Relaxed structures from a DFT study of these cases:
- MoO2Br2 adsorbed on a full inhibitor layer of acetylacetone (enol) (bound by Hacac + NH2* → C5H7O2* + NH3; 3.4 per nm²) on amorphous Si3N4 with 4.3 NH2 and 4.3 NH per nm²
- the reaction N-H* + MoO2Br2 → N-MoO2Br* + HBr at a full inhibitor layer of acetylacetone (enol) (bound by Hacac + NH2* → C5H7O2* + NH3; 3.4 per nm²) on amorphous Si3N4 with 4.3 NH2 and 4.3 NH per nm²
- the reaction [C5H7O2]* + MoO2Br2 → Br* + [C5H7O2]MoO2Br at a full inhibitor layer of acetylacetone (enol) (bound by Hacac + NH2* → C5H7O2* + NH3; 3.4 per nm²) on amorphous Si3N4 with 4.3 NH2 and 4.3 NH per nm²
- MoO2Br2 adsorbed on a full inhibitor layer of acetylacetone (enol) (bound by Hacac + NH2* → C5H7O2* + NH3; 3.4 per nm²), less one molecule per cell, on amorphous Si3N4 with 4.3 NH2 and 4.3 NH per nm²
- the reaction N-H* + MoO2Br2 → N-MoO2Br* + HBr at a full inhibitor layer of acetylacetone (enol) (bound by Hacac + NH2* → C5H7O2* + NH3; 3.4 per nm²), less one molecule per cell, on amorphous Si3N4 with 4.3 NH2 and 4.3 NH per nm²
- the reaction MoO2Br2 → MoO2Br2* (in which the surface's Si-N bond parts) at a full inhibitor layer of acetylacetone (enol) (bound by Hacac + NH2* → C5H7O2* + NH3; 3.4 per nm²), less one molecule per cell, on amorphous Si3N4 with 4.3 NH2 and 4.3 NH per nm²
- the reaction [C5H7O2]* + MoO2Br2 → Br* + [C5H7O2]MoO2Br at a full inhibitor layer of acetylacetone (enol) (bound by Hacac + NH2* → C5H7O2* + NH3; 3.4 per nm²), less one molecule per cell, on amorphous Si3N4 with 4.3 NH2 and 4.3 NH per nm²

They can include metastable forms and reference structures, such as a clean host or a free molecule. Learned potentials proposed many of the starting structures, and made any amorphous part.

A slab (Br2C20H48MoN42O10Si31), relaxed in r2SCAN+rVV10 with the first 39 atoms held:
154
Lattice="10.7284 0 0 0.5929 10.8538 0 0 0 27.5" pbc="T T F"
H 2.188 4.547 6
H 5.754 2.33 6.18
H 10.494 4.261 6.169
H 3.997 7.335 6.398
H 6.981 8.052 6.417
H 3.483 2.948 6.589
H 6.258 10.457 6.727
H 5.228 4.859 6.786
Si 1.007 4.577 6.898
H 1.956 8.568 7.009
H 10.335 1.802 7.178
N 3.734 6.919 7.282
Si 5.192 1.868 7.478
N 3.711 2.662 7.536
N 8.811 6.255 7.483
H 2.967 10.382 7.474
N 5.474 0.144 7.553
H 8.732 0.884 7.605
H 11.187 8.916 7.608
N 0.959 6.191 7.706
Si 7.428 7.49 7.714
N 8.138 0.096 7.828
Si 4.791 5.75 7.882
Si 2.231 7.385 7.867
N 10.335 8.554 8.019
N 1.193 3.546 8.275
Si 10.277 6.88 8.401
N 3.258 10.443 8.433
Si 10.619 2.415 8.501
N 6.178 6.616 8.522
Si 6.697 0.455 8.707
N 6.376 2.136 8.839
Si 2.889 3.427 8.774
Si 9.291 9.658 8.783
Si 8.696 4.95 8.914
N 7.897 8.588 8.904
N 9.094 3.269 8.985
N 3.942 4.813 9.137
N 2.371 7.853 9.543
N 0.547 1.134 9.549
Si 2.268 0.798 9.613
Si 3.489 9.264 9.636
Si 7.495 3.025 9.84
N 9.795 5.968 9.786
N 7.275 4.738 9.896
N 3.069 2.275 10.007
N 4.988 8.641 10.016
Si 6.647 8.922 10.043
Si 6.426 6.2 10.214
N 7.118 10.532 10.348
N 9.663 10.514 10.31
Si 3.932 5.098 10.825
N 3.432 10.57 10.805
Si 10.546 0.253 10.886
Si 1.967 7.076 11.11
N 7.043 7.587 11.092
N 5.014 6.291 11.243
N 2.315 5.343 11.325
Si 10.026 5.752 11.447
N 7.774 2.434 11.45
Si 8.449 10.344 11.511
Si 3.673 2.452 11.619
N 4.66 3.794 11.6
Si 4.715 7.955 11.631
N 0.982 9.679 11.625
N 11.109 7.053 11.747
N 10.515 4.106 11.774
N 3.044 7.993 12.142
N 4.761 1.268 12.193
N 10.511 1.357 12.245
Si 9.433 2.76 12.277
Si 1.415 4.231 12.339
Si 4.404 10.699 12.257
Si 10.655 8.569 12.432
N 8.974 8.857 12.359
Si 6.46 1.715 12.54
H 5.113 4.06 12.464
N 8.722 6.025 12.524
Si 7.932 7.514 12.519
N 2.231 2.714 12.6
N 5.296 9.277 12.604
N 7.448 0.392 12.917
Si 2.162 9.355 12.864
Si 1.283 1.371 13.186
H 8.524 5.283 13.191
N 2.958 10.838 13.306
H 5.331 9.089 13.611
O 6.233 2.85 13.744
H 7.769 10.652 13.692
H 3.545 6.244 13.786
N 9.048 3.212 13.865
O 1.156 4.857 13.89
O 7.006 7.587 13.912
N 0.882 8.784 13.884
H 3.763 4.503 14.059
H 9.747 3.706 14.417
H 8.599 2.527 14.455
H 6.253 5.178 14.534
C 3.406 5.435 14.507
H 1.01 8.077 14.598
O 0.743 1.595 14.758
O 5.57 0.25 14.896
C 1.969 5.284 14.853
H 9.35 6.798 14.93
C 6.336 3.109 15.047
H 9.335 8.56 15.038
H 3.429 1.601 15.084
O 4.465 8.225 15.13
C 7.416 7.68 15.189
H 9.729 0.041 15.267
C 6.617 4.543 15.343
H 7.697 4.695 15.432
H 3.997 5.654 15.39
C 8.882 7.646 15.435
H 2.75 3.146 15.593
C 1.461 1.502 15.877
C 2.822 2.09 15.85
C 5.711 0.85 15.966
H 8.974 1.376 16.132
C 6.178 2.213 16.061
O 10.039 4.681 16.072
C 1.513 5.56 16.107
C 9.337 0.349 16.238
C 6.535 7.798 16.215
C 5.101 7.98 16.156
H 6.163 4.85 16.283
H 9.092 7.601 16.499
H 9.104 10.567 16.544
C 10.927 5.296 16.661
H 3.312 1.998 16.816
H 2.249 5.967 16.79
C 0.973 0.934 17.016
H 6.299 2.617 17.058
H 4.892 10.617 17.107
C 5.302 0.172 17.247
H 6.979 7.78 17.203
C 10.419 0.356 17.262
H 3.357 8.212 17.388
H 6.562 10.179 17.422
C 4.379 7.849 17.479
H 4.365 6.796 17.779
H 1.631 0.932 17.876
H 5.332 0.824 18.117
C 10.7 5.803 18.065
H 10.917 6.873 18.132
H 4.902 8.384 18.275
O 8.725 9.044 18.295
H 9.674 5.615 18.371
O 10.846 10.734 18.418
H 0.652 5.302 18.759
O 7.877 0.891 18.913
Mo 8.974 10.233 19.478
Br 7.098 9.712 20.961
Br 10.656 9.881 21.233

A slab (Br2C20H48MoN42O10Si31), relaxed in r2SCAN+rVV10 with the first 39 atoms held:
154
Lattice="10.7284 0 0 0.5929 10.8538 0 0 0 27.5" pbc="T T F"
H 2.188 4.547 6
H 5.754 2.33 6.18
H 10.494 4.261 6.169
H 3.997 7.335 6.398
H 6.981 8.052 6.417
H 3.483 2.948 6.589
H 6.258 10.457 6.727
H 5.228 4.859 6.786
Si 1.007 4.577 6.898
H 1.956 8.568 7.009
H 10.335 1.802 7.178
N 3.734 6.919 7.282
Si 5.192 1.868 7.478
N 3.711 2.662 7.536
N 8.811 6.255 7.483
H 2.967 10.382 7.474
N 5.474 0.144 7.553
H 8.732 0.884 7.605
H 11.187 8.916 7.608
N 0.959 6.191 7.706
Si 7.428 7.49 7.714
N 8.138 0.096 7.828
Si 4.791 5.75 7.882
Si 2.231 7.385 7.867
N 10.335 8.554 8.019
N 1.193 3.546 8.275
Si 10.277 6.88 8.401
N 3.258 10.443 8.433
Si 10.619 2.415 8.501
N 6.178 6.616 8.522
Si 6.697 0.455 8.707
N 6.376 2.136 8.839
Si 2.889 3.427 8.774
Si 9.291 9.658 8.783
Si 8.696 4.95 8.914
N 7.897 8.588 8.904
N 9.094 3.269 8.985
N 3.942 4.813 9.137
N 2.371 7.853 9.543
N 0.546 1.132 9.549
Si 2.266 0.798 9.612
Si 3.489 9.264 9.636
Si 7.495 3.025 9.838
N 9.795 5.968 9.784
N 7.276 4.738 9.897
N 3.068 2.274 10.006
N 4.989 8.641 10.016
Si 6.648 8.921 10.044
Si 6.428 6.201 10.215
N 7.118 10.532 10.349
N 9.661 10.512 10.312
Si 3.932 5.1 10.825
N 3.432 10.571 10.805
Si 10.544 0.252 10.887
Si 1.969 7.076 11.11
N 7.047 7.588 11.092
N 5.016 6.292 11.243
N 2.317 5.344 11.33
N 7.774 2.427 11.445
Si 10.028 5.752 11.445
Si 8.446 10.344 11.515
Si 3.674 2.453 11.617
N 4.66 3.794 11.596
Si 4.716 7.956 11.632
N 0.981 9.681 11.633
N 11.111 7.053 11.743
N 10.518 4.104 11.765
N 3.046 7.993 12.141
N 4.759 1.268 12.194
N 10.509 1.36 12.243
Si 9.43 2.763 12.271
Si 1.413 4.232 12.341
Si 4.403 10.7 12.255
Si 10.656 8.567 12.433
N 8.975 8.859 12.363
Si 6.456 1.716 12.533
H 5.12 4.057 12.457
N 8.727 6.028 12.523
Si 7.934 7.515 12.521
N 2.233 2.713 12.598
N 5.3 9.282 12.6
N 7.433 0.389 12.921
Si 2.163 9.35 12.867
Si 1.287 1.37 13.177
H 8.527 5.278 13.182
N 2.956 10.836 13.307
H 5.323 9.079 13.606
O 6.224 2.859 13.726
H 7.758 10.653 13.701
N 9.034 3.246 13.843
O 1.142 4.835 13.897
H 3.497 6.236 13.858
O 7.008 7.592 13.91
N 0.887 8.768 13.886
H 3.769 4.498 14.065
H 8.512 2.631 14.448
H 9.729 3.736 14.405
H 6.184 5.227 14.442
C 3.382 5.398 14.552
H 1.02 8.05 14.588
O 0.724 1.617 14.735
C 1.952 5.197 14.894
O 5.619 0.283 15.017
C 6.326 3.173 15.016
H 9.307 6.732 14.999
H 9.343 8.495 15.041
O 4.458 8.227 15.053
H 3.017 2.823 15.199
C 7.398 7.681 15.194
C 6.58 4.62 15.256
H 7.66 4.79 15.314
H 9.131 1.02 15.365
H 3.969 5.602 15.441
H 3.327 1.131 15.516
C 8.858 7.612 15.466
H 10.593 10.376 15.475
C 1.349 1.686 15.899
C 2.794 2.012 15.89
O 9.976 4.648 16.038
C 9.386 0.22 16.057
C 5.851 0.918 16.051
C 6.226 2.313 16.065
C 5.064 7.996 16.101
H 6.151 4.945 16.202
C 1.501 5.377 16.165
C 6.497 7.816 16.2
H 9.081 10.573 16.416
H 9.054 7.598 16.535
C 10.901 5.126 16.695
H 3.157 2.259 16.885
H 2.241 5.72 16.878
H 6.365 2.767 17.038
C 0.687 1.411 17.066
C 10.171 0.748 17.204
H 6.916 7.797 17.198
H 3.251 8.101 17.24
C 5.664 0.271 17.397
C 4.305 7.886 17.398
H 6.587 10.09 17.354
H 4.595 0.27 17.634
H 4.42 6.881 17.819
H 1.219 1.583 17.993
C 10.704 5.467 18.147
H 4.711 8.571 18.147
H 6.19 0.791 18.198
O 8.637 9.187 18.295
O 9.761 0.544 18.386
H 9.658 5.356 18.423
H 11.047 6.482 18.366
H 0.58 4.799 18.769
Br 1.389 9.209 19.247
Mo 9.654 9.759 19.524
O 8.251 0.06 20.445
Br 9.499 7.877 21.09

A slab (Br2C20H48MoN42O10Si31), relaxed in r2SCAN+rVV10 with the first 39 atoms held:
154
Lattice="10.7284 0 0 0.5929 10.8538 0 0 0 27.5" pbc="T T F"
H 2.188 4.547 6
H 5.754 2.33 6.18
H 10.494 4.261 6.169
H 3.997 7.335 6.398
H 6.981 8.052 6.417
H 3.483 2.948 6.589
H 6.258 10.457 6.727
H 5.228 4.859 6.786
Si 1.007 4.577 6.898
H 1.956 8.568 7.009
H 10.335 1.802 7.178
N 3.734 6.919 7.282
Si 5.192 1.868 7.478
N 3.711 2.662 7.536
N 8.811 6.255 7.483
H 2.967 10.382 7.474
N 5.474 0.144 7.553
H 8.732 0.884 7.605
H 11.187 8.916 7.608
N 0.959 6.191 7.706
Si 7.428 7.49 7.714
N 8.138 0.096 7.828
Si 4.791 5.75 7.882
Si 2.231 7.385 7.867
N 10.335 8.554 8.019
N 1.193 3.546 8.275
Si 10.277 6.88 8.401
N 3.258 10.443 8.433
Si 10.619 2.415 8.501
N 6.178 6.616 8.522
Si 6.697 0.455 8.707
N 6.376 2.136 8.839
Si 2.889 3.427 8.774
Si 9.291 9.658 8.783
Si 8.696 4.95 8.914
N 7.897 8.588 8.904
N 9.094 3.269 8.985
N 3.942 4.813 9.137
N 2.371 7.853 9.543
N 0.548 1.132 9.546
Si 2.269 0.798 9.613
Si 3.49 9.263 9.636
Si 7.494 3.026 9.833
N 9.796 5.97 9.783
N 7.275 4.739 9.895
N 3.067 2.276 10.009
N 4.988 8.64 10.022
Si 6.647 8.92 10.044
Si 6.428 6.201 10.218
N 7.116 10.531 10.345
N 9.661 10.518 10.308
Si 3.93 5.1 10.827
N 3.438 10.57 10.804
Si 10.546 0.252 10.883
Si 1.97 7.078 11.115
N 7.045 7.59 11.099
N 5.015 6.291 11.245
N 2.317 5.346 11.337
N 7.774 2.425 11.437
Si 10.031 5.755 11.442
Si 8.446 10.345 11.507
Si 3.667 2.454 11.623
N 4.657 3.794 11.6
Si 4.716 7.954 11.639
N 0.985 9.679 11.62
N 11.111 7.057 11.747
N 10.522 4.108 11.757
N 3.045 7.994 12.147
N 4.757 1.269 12.194
N 10.507 1.363 12.237
Si 9.433 2.769 12.253
Si 4.406 10.698 12.256
Si 1.411 4.236 12.352
Si 10.659 8.574 12.435
N 8.98 8.864 12.354
Si 6.455 1.72 12.522
H 5.106 4.065 12.465
N 8.726 6.025 12.512
Si 7.944 7.517 12.522
N 2.23 2.716 12.609
N 5.296 9.276 12.616
N 7.423 0.388 12.909
Si 2.161 9.358 12.862
Si 1.283 1.373 13.181
H 8.53 5.279 13.177
N 2.958 10.841 13.301
H 5.33 9.077 13.624
O 6.239 2.86 13.721
H 7.728 10.643 13.675
N 9.026 3.251 13.821
O 1.128 4.827 13.909
H 3.468 6.148 13.929
O 7.064 7.605 13.937
N 0.881 8.806 13.884
H 3.786 4.414 14.139
H 8.531 2.61 14.419
H 9.718 3.746 14.38
H 6.157 5.24 14.452
C 3.37 5.306 14.619
H 9.442 0.388 14.731
O 0.727 1.587 14.749
H 0.996 8.158 14.653
C 1.944 5.052 14.944
H 9.411 6.722 14.941
O 5.601 0.283 14.993
C 6.278 3.179 15.01
O 4.563 8.175 15.144
H 9.46 8.483 15.068
C 7.504 7.674 15.208
H 3.341 1.124 15.339
C 6.56 4.619 15.252
H 7.644 4.767 15.281
C 8.969 7.583 15.448
H 3.94 5.522 15.517
C 9.052 0.419 15.747
H 8.739 10.678 15.826
C 1.308 1.177 15.874
H 2.781 2.688 15.935
C 5.787 0.922 16.033
H 8.823 1.463 15.982
C 2.707 1.609 16.086
C 6.108 2.328 16.06
O 9.925 4.563 16.056
H 6.162 4.947 16.21
C 1.52 5.015 16.235
C 6.634 7.796 16.24
C 5.191 7.898 16.166
H 9.177 7.501 16.512
C 10.938 4.659 16.749
C 10.638 10.78 16.732
C 0.656 0.396 16.787
H 6.197 2.79 17.035
H 2.281 5.217 16.979
H 3.06 1.351 17.082
H 7.072 7.745 17.23
H 3.387 7.698 17.308
O 1.228 8.092 17.31
H 5.424 10.387 17.333
C 5.665 0.232 17.369
C 4.461 7.62 17.456
O 10.192 9.952 17.577
H 7.164 10.501 17.554
H 1.231 0.109 17.657
H 4.718 6.625 17.832
H 5.539 0.929 18.197
C 10.874 4.346 18.221
H 4.777 8.316 18.239
H 0.55 3.339 18.379
H 9.842 4.362 18.564
H 0.753 5.031 18.813
Mo 11.182 8.481 18.771
O 9.739 7.618 18.889
Br 0.732 10.495 20.239
Br 1.932 7.219 20.276

A slab (C20H48N42O8Si31), relaxed in r2SCAN+rVV10 with the first 39 atoms held:
149
Lattice="10.7284 0 0 0.5929 10.8538 0 0 0 27.5" pbc="T T F"
H 2.188 4.547 6
H 5.754 2.33 6.18
H 10.494 4.261 6.169
H 3.997 7.335 6.398
H 6.981 8.052 6.417
H 3.483 2.948 6.589
H 6.258 10.457 6.727
H 5.228 4.859 6.786
Si 1.007 4.577 6.898
H 1.956 8.568 7.009
H 10.335 1.802 7.178
N 3.734 6.919 7.282
Si 5.192 1.868 7.478
N 3.711 2.662 7.536
N 8.811 6.255 7.483
H 2.967 10.382 7.474
N 5.474 0.144 7.553
H 8.732 0.884 7.605
H 11.187 8.916 7.608
N 0.959 6.191 7.706
Si 7.428 7.49 7.714
N 8.138 0.096 7.828
Si 4.791 5.75 7.882
Si 2.231 7.385 7.867
N 10.335 8.554 8.019
N 1.193 3.546 8.275
Si 10.277 6.88 8.401
N 3.258 10.443 8.433
Si 10.619 2.415 8.501
N 6.178 6.616 8.522
Si 6.697 0.455 8.707
N 6.376 2.136 8.839
Si 2.889 3.427 8.774
Si 9.291 9.658 8.783
Si 8.696 4.95 8.914
N 7.897 8.588 8.904
N 9.094 3.269 8.985
N 3.942 4.813 9.137
N 2.371 7.853 9.543
N 0.546 1.134 9.549
Si 2.267 0.798 9.612
Si 3.489 9.264 9.636
Si 7.496 3.026 9.838
N 9.794 5.968 9.787
N 7.275 4.738 9.897
N 3.07 2.274 10.004
N 4.988 8.639 10.018
Si 6.647 8.92 10.044
Si 6.426 6.2 10.215
N 7.116 10.531 10.348
N 9.661 10.515 10.312
Si 3.929 5.1 10.824
N 3.435 10.571 10.802
Si 10.546 0.253 10.89
Si 1.964 7.078 11.11
N 7.051 7.584 11.089
N 5.014 6.293 11.244
N 2.312 5.344 11.321
N 7.775 2.434 11.448
Si 10.024 5.755 11.45
Si 8.444 10.347 11.512
Si 3.667 2.453 11.619
N 4.655 3.796 11.599
Si 4.706 7.956 11.633
N 0.982 9.678 11.627
N 11.105 7.056 11.743
N 10.51 4.109 11.779
N 3.04 7.991 12.144
N 4.758 1.272 12.198
N 10.509 1.358 12.245
Si 9.435 2.758 12.281
Si 1.414 4.228 12.335
Si 4.399 10.703 12.255
Si 10.654 8.571 12.434
N 8.97 8.864 12.366
Si 6.456 1.724 12.528
H 5.09 4.066 12.471
N 8.726 6.033 12.536
Si 7.93 7.519 12.521
N 2.226 2.71 12.594
N 5.297 9.282 12.599
N 7.429 0.394 12.916
Si 2.159 9.353 12.87
Si 1.281 1.371 13.203
H 8.531 5.295 13.207
N 2.959 10.835 13.304
H 5.317 9.083 13.602
O 6.229 2.861 13.731
H 7.749 10.658 13.694
H 3.655 5.996 13.753
N 9.051 3.193 13.875
O 1.169 4.86 13.884
O 6.992 7.594 13.911
N 0.876 8.786 13.884
H 3.752 4.273 14.191
H 9.751 3.702 14.412
H 6.246 5.224 14.448
H 8.657 2.478 14.471
C 3.447 5.265 14.538
H 0.995 8.105 14.624
O 0.765 1.615 14.762
H 9.488 0.134 14.864
C 1.998 5.227 14.856
O 5.61 0.281 15.013
C 6.357 3.168 15.014
O 4.408 8.139 15.038
H 9.304 8.571 14.971
H 9.287 6.812 15.061
H 3.417 1.722 15.184
C 7.371 7.736 15.189
C 6.634 4.611 15.261
H 7.716 4.762 15.319
H 4.028 5.527 15.416
C 8.829 7.719 15.463
C 9.284 0.199 15.935
C 1.458 1.249 15.868
C 5.847 0.92 16.041
C 2.767 1.929 16.038
O 10.024 4.792 16.046
C 6.24 2.306 16.062
H 2.606 3.01 16.084
C 1.547 5.534 16.103
C 5.025 7.997 16.093
H 9.15 1.257 16.173
H 6.206 4.94 16.206
C 6.464 7.878 16.193
H 8.972 10.499 16.172
H 9.044 7.792 16.526
C 10.941 5.362 16.637
C 11.024 10.493 16.733
C 0.977 0.348 16.751
H 2.293 5.908 16.792
H 3.265 1.607 16.95
H 6.378 2.757 17.036
H 6.887 7.907 17.19
H 3.242 8.271 17.26
C 5.685 0.256 17.39
C 4.261 7.912 17.398
O 10.874 9.487 17.424
H 5.413 10.45 17.357
H 1.627 0.079 17.576
H 7.157 10.492 17.592
H 4.228 6.866 17.723
C 10.729 5.921 18.023
H 10.918 6.998 18.025
H 5.581 0.975 18.202
H 4.756 8.463 18.199
H 9.712 5.717 18.352
H 0.71 5.472 18.724

A slab (C20H48N42O8Si31), relaxed in r2SCAN+rVV10 with the first 39 atoms held:
149
Lattice="10.7284 0 0 0.5929 10.8538 0 0 0 27.5" pbc="T T F"
H 2.188 4.547 6
H 5.754 2.33 6.18
H 10.494 4.261 6.169
H 3.997 7.335 6.398
H 6.981 8.052 6.417
H 3.483 2.948 6.589
H 6.258 10.457 6.727
H 5.228 4.859 6.786
Si 1.007 4.577 6.898
H 1.956 8.568 7.009
H 10.335 1.802 7.178
N 3.734 6.919 7.282
Si 5.192 1.868 7.478
N 3.711 2.662 7.536
N 8.811 6.255 7.483
H 2.967 10.382 7.474
N 5.474 0.144 7.553
H 8.732 0.884 7.605
H 11.187 8.916 7.608
N 0.959 6.191 7.706
Si 7.428 7.49 7.714
N 8.138 0.096 7.828
Si 4.791 5.75 7.882
Si 2.231 7.385 7.867
N 10.335 8.554 8.019
N 1.193 3.546 8.275
Si 10.277 6.88 8.401
N 3.258 10.443 8.433
Si 10.619 2.415 8.501
N 6.178 6.616 8.522
Si 6.697 0.455 8.707
N 6.376 2.136 8.839
Si 2.889 3.427 8.774
Si 9.291 9.658 8.783
Si 8.696 4.95 8.914
N 7.897 8.588 8.904
N 9.094 3.269 8.985
N 3.942 4.813 9.137
N 2.371 7.853 9.543
Si 2.265 0.799 9.611
N 0.545 1.133 9.551
Si 3.489 9.264 9.635
Si 7.496 3.026 9.838
N 9.793 5.968 9.788
N 7.276 4.738 9.897
N 3.071 2.273 10.003
N 4.988 8.639 10.015
Si 6.647 8.92 10.043
Si 6.427 6.2 10.215
N 7.116 10.531 10.348
N 9.661 10.512 10.315
Si 3.929 5.101 10.823
N 3.433 10.572 10.8
Si 10.546 0.251 10.893
Si 1.964 7.079 11.11
N 7.053 7.584 11.088
N 5.015 6.293 11.243
N 2.311 5.345 11.321
N 7.777 2.434 11.449
Si 10.023 5.756 11.452
Si 8.442 10.346 11.515
Si 3.668 2.454 11.617
N 4.657 3.796 11.598
Si 4.706 7.956 11.631
N 0.981 9.677 11.632
N 11.105 7.057 11.744
N 10.509 4.11 11.782
N 3.041 7.991 12.142
N 4.757 1.272 12.199
N 10.511 1.357 12.249
Si 4.397 10.703 12.249
Si 9.438 2.758 12.283
Si 1.415 4.229 12.336
Si 10.653 8.57 12.439
N 8.968 8.864 12.374
Si 6.457 1.726 12.526
H 5.089 4.065 12.471
N 8.727 6.036 12.542
Si 7.927 7.52 12.524
N 2.227 2.711 12.59
N 5.302 9.286 12.589
N 7.424 0.394 12.919
Si 2.16 9.349 12.875
Si 1.287 1.372 13.202
H 8.527 5.294 13.206
N 2.961 10.833 13.303
H 5.316 9.084 13.591
O 6.215 2.849 13.736
H 7.748 10.66 13.7
H 3.654 5.971 13.754
N 9.054 3.189 13.878
O 1.172 4.857 13.886
O 6.969 7.591 13.902
N 0.876 8.783 13.889
H 3.76 4.25 14.195
H 9.748 3.706 14.415
H 6.22 5.224 14.415
H 8.66 2.474 14.474
C 3.452 5.241 14.542
H 0.993 8.107 14.632
H 9.534 0.105 14.846
O 0.795 1.624 14.768
C 2.004 5.202 14.863
C 6.377 3.179 15.011
O 4.351 8.138 14.966
H 9.253 8.535 15.001
O 5.689 0.262 15.113
H 9.223 6.779 15.13
H 3.47 1.674 15.16
C 6.632 4.629 15.23
C 7.311 7.717 15.191
H 7.711 4.798 15.27
H 4.035 5.507 15.417
C 8.761 7.697 15.502
C 9.337 0.165 15.918
C 1.505 1.235 15.855
C 2.827 1.895 16.017
O 10.017 4.813 16.04
C 4.944 8.027 16.039
C 6.008 0.925 16.101
C 6.326 2.332 16.073
H 2.688 2.978 16.066
C 1.558 5.498 16.115
H 9.198 1.222 16.161
H 6.214 4.966 16.176
C 6.375 7.851 16.171
H 9.031 10.456 16.158
C 10.943 5.363 16.638
H 8.953 7.791 16.568
C 1.032 0.324 16.732
C 11.085 10.46 16.707
H 2.312 5.849 16.808
H 3.324 1.558 16.924
H 6.507 2.8 17.033
H 3.112 8.282 17.129
H 6.768 7.86 17.18
C 4.162 8.08 17.333
O 10.947 9.443 17.384
H 6.41 10.097 17.413
H 1.688 0.046 17.547
C 6.047 0.301 17.477
H 7.032 0.436 17.929
H 4.261 7.133 17.873
C 10.727 5.946 18.013
H 10.913 7.025 17.99
H 4.561 8.853 17.995
H 5.328 0.8 18.133
H 9.709 5.753 18.343
H 0.705 5.514 18.727

A slab (C20H48N42O8Si31), relaxed in r2SCAN+rVV10 with the first 39 atoms held:
149
Lattice="10.7284 0 0 0.5929 10.8538 0 0 0 27.5" pbc="T T F"
H 2.188 4.547 6
H 5.754 2.33 6.18
H 10.494 4.261 6.169
H 3.997 7.335 6.398
H 6.981 8.052 6.417
H 3.483 2.948 6.589
H 6.258 10.457 6.727
H 5.228 4.859 6.786
Si 1.007 4.577 6.898
H 1.956 8.568 7.009
H 10.335 1.802 7.178
N 3.734 6.919 7.282
Si 5.192 1.868 7.478
N 3.711 2.662 7.536
N 8.811 6.255 7.483
H 2.967 10.382 7.474
N 5.474 0.144 7.553
H 8.732 0.884 7.605
H 11.187 8.916 7.608
N 0.959 6.191 7.706
Si 7.428 7.49 7.714
N 8.138 0.096 7.828
Si 4.791 5.75 7.882
Si 2.231 7.385 7.867
N 10.335 8.554 8.019
N 1.193 3.546 8.275
Si 10.277 6.88 8.401
N 3.258 10.443 8.433
Si 10.619 2.415 8.501
N 6.178 6.616 8.522
Si 6.697 0.455 8.707
N 6.376 2.136 8.839
Si 2.889 3.427 8.774
Si 9.291 9.658 8.783
Si 8.696 4.95 8.914
N 7.897 8.588 8.904
N 9.094 3.269 8.985
N 3.942 4.813 9.137
N 2.371 7.853 9.543
N 0.547 1.13 9.542
Si 2.267 0.799 9.611
Si 3.49 9.264 9.636
Si 7.497 3.025 9.838
N 9.791 5.969 9.788
N 7.276 4.739 9.898
N 3.067 2.275 10.007
N 4.989 8.64 10.019
Si 6.649 8.922 10.045
Si 6.428 6.2 10.215
N 7.119 10.532 10.35
N 9.663 10.511 10.31
Si 3.929 5.101 10.824
N 3.434 10.572 10.804
Si 10.548 0.25 10.883
Si 1.964 7.076 11.109
N 7.052 7.586 11.094
N 5.015 6.292 11.245
N 2.311 5.342 11.323
N 7.778 2.43 11.442
Si 10.022 5.754 11.452
Si 8.448 10.352 11.514
Si 3.672 2.453 11.619
N 4.655 3.796 11.594
Si 4.707 7.954 11.633
N 0.983 9.676 11.626
N 11.105 7.054 11.743
N 10.503 4.109 11.786
N 3.042 7.988 12.142
N 4.762 1.272 12.198
N 10.518 1.354 12.232
Si 9.433 2.745 12.291
Si 1.41 4.228 12.335
Si 4.403 10.706 12.254
H 5.125 4.058 12.449
Si 10.657 8.57 12.435
N 8.976 8.868 12.365
Si 6.466 1.728 12.536
N 8.728 6.041 12.546
Si 7.938 7.53 12.521
N 2.229 2.713 12.601
N 5.298 9.282 12.597
N 7.442 0.4 12.915
Si 2.161 9.349 12.863
Si 1.281 1.368 13.19
H 8.525 5.31 13.219
N 2.957 10.832 13.306
H 5.335 9.088 13.598
O 6.227 2.889 13.706
H 7.832 10.69 13.73
N 9.052 3.132 13.894
O 1.167 4.861 13.891
H 3.598 6.039 13.902
O 7.018 7.619 13.927
N 0.887 8.771 13.883
H 3.785 4.287 14.106
H 9.703 3.747 14.373
H 6.198 5.275 14.402
H 8.848 2.358 14.522
C 3.437 5.204 14.589
H 1.019 8.055 14.585
O 0.715 1.645 14.729
C 1.993 5.077 14.905
O 5.628 0.335 15.01
C 6.338 3.224 14.984
H 9.39 7.084 15.004
O 4.414 8.085 15.01
H 9.235 8.847 15.104
C 6.622 4.667 15.201
H 7.706 4.812 15.209
C 7.385 7.806 15.195
H 3.15 2.498 15.348
H 4.021 5.377 15.488
C 8.842 7.898 15.486
H 3.186 0.769 15.586
C 1.285 1.63 15.927
C 5.895 0.979 16.029
C 2.768 1.698 15.985
C 6.201 2.383 16.043
O 9.922 4.93 15.961
C 5.031 8.033 16.075
O 9.07 1.119 16.201
H 6.239 5.008 16.161
C 1.545 5.175 16.19
C 6.464 7.925 16.194
H 9.027 7.853 16.557
C 10.919 5.04 16.673
H 2.311 5.325 16.941
H 3.121 1.851 17.004
H 6.348 2.844 17.011
C 9.823 1.343 17.145
C 0.524 1.554 17.056
H 6.874 8.003 17.192
H 3.488 8.877 17.289
C 5.879 0.284 17.371
C 4.237 8.087 17.365
H 5.619 10.462 17.421
H 7.383 10.541 17.445
H 3.692 7.145 17.47
H 1.065 1.619 17.991
H 5.854 0.981 18.209
C 10.764 5.065 18.18
H 4.852 8.233 18.253
H 9.74 4.813 18.447
H 8.276 1.856 18.528
C 9.245 1.359 18.552
H 11.002 6.064 18.559
H 0.729 4.367 18.654
H 9.076 0.328 18.877
H 9.896 1.845 19.279
